Relaxed structures from a DFT study of W(CO)6 adsorbed on bare α-quartz SiO2(0001), closed by siloxane bridges

They can include metastable forms and reference structures, such as a clean host or a free molecule. Learned potentials proposed many of the starting structures, and made any amorphous part.

A slab (C6H14O83Si35W), relaxed in r2SCAN+rVV10 with the first 56 atoms held:
139
Lattice="12.8783 0 0 -6.4392 11.153 0 0 0 29" pbc="T T F"
O 4.898 0.035 5
H 0.004 0.703 5.009
O 0.299 1.628 5
H 8.283 2.296 5.009
O 8.578 3.221 5
H 3.683 3.89 5.009
O 3.978 4.815 5
H -0.916 5.483 5.009
O -0.621 6.408 5
H 7.363 7.076 5.009
O 7.658 8.001 5
H 2.764 8.669 5.009
O 3.058 9.595 5
H -1.836 10.263 5.009
H 6.634 0.006 5.192
H 2.035 1.599 5.192
H 10.314 3.192 5.192
H 5.714 4.786 5.192
H 1.115 6.379 5.192
H -3.485 7.972 5.192
H 4.794 9.565 5.192
O 7.541 0.274 5.441
O 2.942 1.867 5.441
O -1.658 3.46 5.441
O 6.621 5.053 5.441
O 2.022 6.647 5.441
O -2.578 8.24 5.441
O 5.701 9.833 5.441
Si 4.106 0.968 6.098
Si -0.493 2.562 6.098
Si 7.786 4.155 6.098
Si 3.187 5.748 6.098
Si -1.413 7.341 6.098
Si 6.866 8.935 6.098
Si 2.267 10.528 6.098
O 9.677 0.513 6.697
O 5.077 2.107 6.697
O 0.478 3.7 6.697
O 8.757 5.293 6.697
O 4.157 6.887 6.697
O -0.442 8.48 6.697
O -5.042 10.073 6.697
O -0.869 1.538 7.291
O 7.41 3.131 7.291
O 2.81 4.724 7.291
O -1.789 6.317 7.291
O 6.49 7.911 7.291
O 1.891 9.504 7.291
O -2.709 11.097 7.291
Si 10.744 0.739 7.89
Si 6.144 2.333 7.89
Si 1.545 3.926 7.89
Si -3.054 5.519 7.89
Si 5.224 7.113 7.89
Si 0.625 8.706 7.89
Si -3.974 10.299 7.89
O 6.546 0.88 8.455
O 1.945 2.474 8.458
O 10.223 4.066 8.457
O 5.622 5.66 8.458
O 1.029 7.253 8.453
O -3.576 8.847 8.458
O 4.707 10.44 8.456
O 10.152 1.573 9.133
O 5.555 3.168 9.135
O 0.953 4.761 9.133
O -3.647 6.353 9.133
O 4.633 7.948 9.134
O 0.035 9.54 9.134
O -4.564 11.135 9.134
Si 1.862 1.481 9.72
Si 10.139 3.073 9.718
Si 5.541 4.668 9.72
Si 0.942 6.262 9.714
Si -3.66 7.853 9.719
Si 4.622 9.448 9.718
Si 0.023 11.042 9.717
O 5.149 -0.001 10.665
O 7.705 0.242 10.69
O 0.55 1.586 10.669
O 3.104 1.837 10.691
O 8.825 3.179 10.667
O -1.497 3.426 10.69
O 4.228 4.77 10.669
O 6.783 5.025 10.691
O -0.374 6.374 10.657
O 2.182 6.614 10.69
O 7.906 7.957 10.669
O -2.418 8.206 10.691
O 3.308 9.558 10.666
O 5.865 9.801 10.69
Si 7.831 0.318 12.305
Si 0.506 1.432 12.294
Si 3.23 1.909 12.306
Si 8.785 3.028 12.292
Si -1.369 3.504 12.306
Si 4.183 4.617 12.294
Si 6.908 5.098 12.306
Si -0.415 6.213 12.279
Si 2.311 6.69 12.305
Si 7.865 7.806 12.295
Si -2.289 8.284 12.306
Si 3.266 9.4 12.29
Si 5.99 9.877 12.305
Si -1.332 10.992 12.289
O 8.861 1.476 12.708
O 4.26 3.066 12.712
O -0.331 4.662 12.692
O 7.939 6.255 12.713
O 3.344 7.847 12.698
O -1.249 9.438 12.692
O -5.857 11.034 12.709
O 3.76 0.491 12.854
O 6.376 0.596 12.935
O -0.842 2.087 12.854
O 1.777 2.188 12.938
O 7.438 3.682 12.856
O 10.055 3.789 12.931
O 2.833 5.27 12.851
O 5.453 5.376 12.937
O -1.761 6.863 12.852
O 0.852 6.971 12.932
O 6.518 8.461 12.857
O -3.742 8.564 12.935
O 1.92 10.055 12.856
O 4.536 10.157 12.935
O -1.014 3.884 15.544
O 2.531 6.844 15.548
O -1.771 8.442 15.527
C -1.163 7.693 16.141
C -0.681 4.794 16.15
C 1.577 6.673 16.155
W -0.096 6.385 17.3
C 0.965 5.096 18.488
C -1.752 6.114 18.476
C 0.485 7.95 18.487
O 1.558 4.378 19.149
O -2.675 5.965 19.131
O 0.81 8.823 19.149

A slab (C6H14O83Si35W), relaxed in r2SCAN+rVV10 with the first 56 atoms held:
139
Lattice="12.8783 0 0 -6.4392 11.153 0 0 0 29" pbc="T T F"
O 4.898 0.035 5
H 0.004 0.703 5.009
O 0.299 1.628 5
H 8.283 2.296 5.009
O 8.578 3.221 5
H 3.683 3.89 5.009
O 3.978 4.815 5
H -0.916 5.483 5.009
O -0.621 6.408 5
H 7.363 7.076 5.009
O 7.658 8.001 5
H 2.764 8.669 5.009
O 3.058 9.595 5
H -1.836 10.263 5.009
H 6.634 0.006 5.192
H 2.035 1.599 5.192
H 10.314 3.192 5.192
H 5.714 4.786 5.192
H 1.115 6.379 5.192
H -3.485 7.972 5.192
H 4.794 9.565 5.192
O 7.541 0.274 5.441
O 2.942 1.867 5.441
O -1.658 3.46 5.441
O 6.621 5.053 5.441
O 2.022 6.647 5.441
O -2.578 8.24 5.441
O 5.701 9.833 5.441
Si 4.106 0.968 6.098
Si -0.493 2.562 6.098
Si 7.786 4.155 6.098
Si 3.187 5.748 6.098
Si -1.413 7.341 6.098
Si 6.866 8.935 6.098
Si 2.267 10.528 6.098
O 9.677 0.513 6.697
O 5.077 2.107 6.697
O 0.478 3.7 6.697
O 8.757 5.293 6.697
O 4.157 6.887 6.697
O -0.442 8.48 6.697
O -5.042 10.073 6.697
O -0.869 1.538 7.291
O 7.41 3.131 7.291
O 2.81 4.724 7.291
O -1.789 6.317 7.291
O 6.49 7.911 7.291
O 1.891 9.504 7.291
O -2.709 11.097 7.291
Si 10.744 0.739 7.89
Si 6.144 2.333 7.89
Si 1.545 3.926 7.89
Si -3.054 5.519 7.89
Si 5.224 7.113 7.89
Si 0.625 8.706 7.89
Si -3.974 10.299 7.89
O 6.542 0.881 8.459
O 1.948 2.474 8.455
O 10.223 4.066 8.456
O 5.628 5.661 8.456
O 1.027 7.254 8.456
O -3.575 8.848 8.459
O 4.705 10.44 8.457
O 10.15 1.573 9.132
O 5.555 3.169 9.134
O 0.955 4.761 9.134
O -3.642 6.355 9.134
O 4.629 7.946 9.132
O 0.035 9.541 9.134
O -4.569 11.134 9.132
Si 1.861 1.481 9.715
Si 10.138 3.073 9.717
Si 5.544 4.67 9.718
Si 0.942 6.262 9.718
Si -3.656 7.855 9.721
Si 4.619 9.446 9.717
Si 0.023 11.041 9.72
O 7.705 0.243 10.69
O 0.55 1.595 10.664
O 3.106 1.829 10.687
O 8.827 3.18 10.667
O -1.496 3.423 10.687
O 4.23 4.777 10.664
O 6.785 5.025 10.691
O -0.371 6.373 10.665
O 2.185 6.616 10.689
O 7.91 7.957 10.671
O -2.413 8.213 10.691
O 3.308 9.553 10.668
O 5.864 9.796 10.686
O -1.289 11.145 10.672
Si 7.835 0.32 12.306
Si 0.505 1.433 12.288
Si 3.233 1.91 12.299
Si 8.787 3.027 12.293
Si -1.367 3.506 12.302
Si 4.187 4.625 12.288
Si 6.912 5.097 12.307
Si -0.413 6.215 12.291
Si 2.31 6.694 12.305
Si 7.867 7.806 12.297
Si -2.288 8.285 12.307
Si 3.268 9.4 12.293
Si 5.992 9.875 12.301
Si -1.328 10.993 12.297
O 8.867 1.476 12.707
O 4.256 3.073 12.702
O -0.334 4.662 12.694
O 7.942 6.254 12.712
O 3.344 7.849 12.708
O -1.257 9.442 12.714
O -5.856 11.035 12.693
O 3.769 0.502 12.864
O 6.381 0.597 12.937
O -0.836 2.092 12.858
O 1.78 2.183 12.936
O 7.44 3.681 12.853
O 10.058 3.786 12.933
O 2.842 5.278 12.854
O 5.457 5.376 12.936
O -1.76 6.868 12.854
O 0.857 6.974 12.933
O 6.519 8.461 12.856
O -3.741 8.565 12.937
O 1.922 10.056 12.856
O 4.539 10.159 12.932
O 1.258 4.232 15.312
O 5.665 2.596 15.379
O -4.396 10.814 15.375
C 1.895 3.492 15.904
C 2.39 0.584 15.953
C 4.686 2.451 15.951
W 2.984 2.2 17.069
C 3.557 3.786 18.228
C 4.022 0.936 18.299
C 1.332 1.951 18.251
O 0.414 1.814 18.917
O 3.874 4.67 18.878
O 4.595 0.232 18.993

A slab (C6H14O83Si35W), relaxed in r2SCAN+rVV10 with the first 56 atoms held:
139
Lattice="12.8783 0 0 -6.4392 11.153 0 0 0 29" pbc="T T F"
O 4.898 0.035 5
H 0.004 0.703 5.009
O 0.299 1.628 5
H 8.283 2.296 5.009
O 8.578 3.221 5
H 3.683 3.89 5.009
O 3.978 4.815 5
H -0.916 5.483 5.009
O -0.621 6.408 5
H 7.363 7.076 5.009
O 7.658 8.001 5
H 2.764 8.669 5.009
O 3.058 9.595 5
H -1.836 10.263 5.009
H 6.634 0.006 5.192
H 2.035 1.599 5.192
H 10.314 3.192 5.192
H 5.714 4.786 5.192
H 1.115 6.379 5.192
H -3.485 7.972 5.192
H 4.794 9.565 5.192
O 7.541 0.274 5.441
O 2.942 1.867 5.441
O -1.658 3.46 5.441
O 6.621 5.053 5.441
O 2.022 6.647 5.441
O -2.578 8.24 5.441
O 5.701 9.833 5.441
Si 4.106 0.968 6.098
Si -0.493 2.562 6.098
Si 7.786 4.155 6.098
Si 3.187 5.748 6.098
Si -1.413 7.341 6.098
Si 6.866 8.935 6.098
Si 2.267 10.528 6.098
O 9.677 0.513 6.697
O 5.077 2.107 6.697
O 0.478 3.7 6.697
O 8.757 5.293 6.697
O 4.157 6.887 6.697
O -0.442 8.48 6.697
O -5.042 10.073 6.697
O -0.869 1.538 7.291
O 7.41 3.131 7.291
O 2.81 4.724 7.291
O -1.789 6.317 7.291
O 6.49 7.911 7.291
O 1.891 9.504 7.291
O -2.709 11.097 7.291
Si 10.744 0.739 7.89
Si 6.144 2.333 7.89
Si 1.545 3.926 7.89
Si -3.054 5.519 7.89
Si 5.224 7.113 7.89
Si 0.625 8.706 7.89
Si -3.974 10.299 7.89
O 6.546 0.88 8.455
O 1.942 2.473 8.457
O 10.225 4.067 8.456
O 5.621 5.66 8.456
O 1.027 7.253 8.454
O -3.571 8.846 8.453
O 4.703 10.439 8.457
O 10.153 1.573 9.134
O 5.553 3.167 9.134
O 0.955 4.761 9.134
O -3.647 6.353 9.133
O 4.635 7.948 9.135
O 0.035 9.54 9.134
O -4.563 11.133 9.135
Si 1.861 1.481 9.719
Si 10.14 3.074 9.717
Si 5.538 4.667 9.718
Si 0.942 6.262 9.716
Si -3.658 7.854 9.715
Si 4.62 9.448 9.719
Si 0.022 11.042 9.717
O 5.148 -0.001 10.664
O 7.705 0.243 10.688
O 0.548 1.584 10.669
O 3.103 1.839 10.69
O 8.825 3.18 10.664
O -1.499 3.428 10.692
O 4.224 4.771 10.666
O 6.78 5.022 10.689
O -0.373 6.373 10.662
O 2.183 6.618 10.69
O 7.904 7.968 10.659
O -2.418 8.205 10.69
O 3.308 9.551 10.669
O 5.862 9.806 10.69
Si 7.829 0.32 12.303
Si 0.504 1.433 12.294
Si 3.229 1.912 12.305
Si 8.782 3.028 12.288
Si -1.37 3.504 12.307
Si 4.184 4.621 12.292
Si 6.907 5.1 12.305
Si -0.416 6.213 12.285
Si 2.308 6.691 12.305
Si 7.864 7.808 12.283
Si -2.289 8.285 12.305
Si 3.264 9.4 12.294
Si 5.989 9.878 12.305
Si -1.334 10.994 12.289
O 8.86 1.477 12.706
O 4.26 3.069 12.709
O -0.335 4.662 12.696
O 7.948 6.255 12.691
O 3.338 7.848 12.711
O -1.253 9.441 12.694
O -5.858 11.034 12.711
O 3.758 0.494 12.852
O 6.375 0.599 12.932
O -0.845 2.086 12.853
O 1.775 2.19 12.935
O 7.436 3.682 12.851
O 10.051 3.789 12.934
O 2.836 5.275 12.854
O 5.453 5.383 12.93
O -1.763 6.864 12.854
O 0.852 6.971 12.934
O 6.518 8.46 12.852
O -3.745 8.563 12.932
O 1.919 10.057 12.856
O 4.536 10.155 12.937
O 7.404 5.366 15.522
O -1.133 3.918 15.556
O -2.021 8.423 15.561
C 8.34 5.566 16.146
C -1.771 4.64 16.172
C -2.34 7.511 16.172
W -2.895 5.909 17.319
C 9.438 4.328 18.503
C -1.271 6.237 18.523
C -4.016 7.162 18.491
O 8.238 7.859 19.145
O 9.133 3.449 19.166
O -0.365 6.419 19.196

A slab (C6H14O83Si35W), relaxed in r2SCAN+rVV10 with the first 56 atoms held:
139
Lattice="12.8783 0 0 -6.4392 11.153 0 0 0 29" pbc="T T F"
O 4.898 0.035 5
H 0.004 0.703 5.009
O 0.299 1.628 5
H 8.283 2.296 5.009
O 8.578 3.221 5
H 3.683 3.89 5.009
O 3.978 4.815 5
H -0.916 5.483 5.009
O -0.621 6.408 5
H 7.363 7.076 5.009
O 7.658 8.001 5
H 2.764 8.669 5.009
O 3.058 9.595 5
H -1.836 10.263 5.009
H 6.634 0.006 5.192
H 2.035 1.599 5.192
H 10.314 3.192 5.192
H 5.714 4.786 5.192
H 1.115 6.379 5.192
H -3.485 7.972 5.192
H 4.794 9.565 5.192
O 7.541 0.274 5.441
O 2.942 1.867 5.441
O -1.658 3.46 5.441
O 6.621 5.053 5.441
O 2.022 6.647 5.441
O -2.578 8.24 5.441
O 5.701 9.833 5.441
Si 4.106 0.968 6.098
Si -0.493 2.562 6.098
Si 7.786 4.155 6.098
Si 3.187 5.748 6.098
Si -1.413 7.341 6.098
Si 6.866 8.935 6.098
Si 2.267 10.528 6.098
O 9.677 0.513 6.697
O 5.077 2.107 6.697
O 0.478 3.7 6.697
O 8.757 5.293 6.697
O 4.157 6.887 6.697
O -0.442 8.48 6.697
O -5.042 10.073 6.697
O -0.869 1.538 7.291
O 7.41 3.131 7.291
O 2.81 4.724 7.291
O -1.789 6.317 7.291
O 6.49 7.911 7.291
O 1.891 9.504 7.291
O -2.709 11.097 7.291
Si 10.744 0.739 7.89
Si 6.144 2.333 7.89
Si 1.545 3.926 7.89
Si -3.054 5.519 7.89
Si 5.224 7.113 7.89
Si 0.625 8.706 7.89
Si -3.974 10.299 7.89
O 6.544 0.881 8.458
O 1.944 2.473 8.456
O 10.225 4.066 8.456
O 5.624 5.66 8.454
O 1.024 7.253 8.458
O -3.571 8.847 8.455
O 4.702 10.439 8.456
O 10.156 1.575 9.135
O 5.549 3.167 9.132
O 0.956 4.761 9.135
O -3.644 6.354 9.134
O 4.636 7.947 9.135
O 0.034 9.541 9.133
O -4.566 11.133 9.133
Si 1.862 1.48 9.717
Si 10.144 3.075 9.718
Si 5.538 4.667 9.715
Si 0.943 6.261 9.72
Si -3.655 7.856 9.717
Si 4.622 9.448 9.719
Si 0.021 11.04 9.718
O 7.707 0.241 10.686
O 0.551 1.587 10.667
O 3.107 1.832 10.687
O 8.831 3.183 10.668
O -1.493 3.434 10.69
O 4.228 4.781 10.665
O 6.785 5.014 10.684
O -0.369 6.364 10.67
O 2.186 6.619 10.69
O 7.909 7.967 10.663
O -2.413 8.208 10.69
O 3.31 9.551 10.67
O 5.865 9.806 10.688
O -1.289 11.145 10.67
Si 7.831 0.315 12.301
Si 0.512 1.433 12.292
Si 3.235 1.911 12.302
Si 8.788 3.028 12.291
Si -1.363 3.504 12.305
Si 4.188 4.621 12.29
Si 6.912 5.101 12.298
Si -0.412 6.213 12.295
Si 2.313 6.692 12.306
Si 7.867 7.811 12.288
Si -2.288 8.283 12.305
Si 3.27 9.4 12.295
Si 5.993 9.88 12.304
Si -1.333 10.991 12.295
O 8.855 1.477 12.707
O 4.268 3.069 12.695
O -0.336 4.662 12.713
O 7.943 6.258 12.692
O 3.344 7.848 12.711
O -1.256 9.44 12.709
O -5.851 11.034 12.706
O 3.761 0.496 12.856
O 6.379 0.594 12.934
O -0.834 2.088 12.852
O 1.782 2.193 12.932
O 7.448 3.691 12.86
O 10.061 3.775 12.941
O 2.842 5.276 12.855
O 5.46 5.378 12.933
O -1.76 6.867 12.855
O 0.859 6.971 12.936
O 6.519 8.462 12.852
O -3.742 8.567 12.932
O 1.923 10.056 12.857
O 4.54 10.159 12.934
O 5.882 2.53 15.331
O 10.385 1.168 15.353
O 9.286 5.68 15.369
C 9.696 1.871 15.934
C 6.843 2.728 15.918
C 9.001 4.739 15.949
W 8.502 3.094 17.069
C 8.019 1.476 18.226
C 10.106 3.473 18.282
C 7.346 4.285 18.265
O 7.753 0.574 18.874
O 6.703 4.947 18.938
O -1.882 3.687 18.966
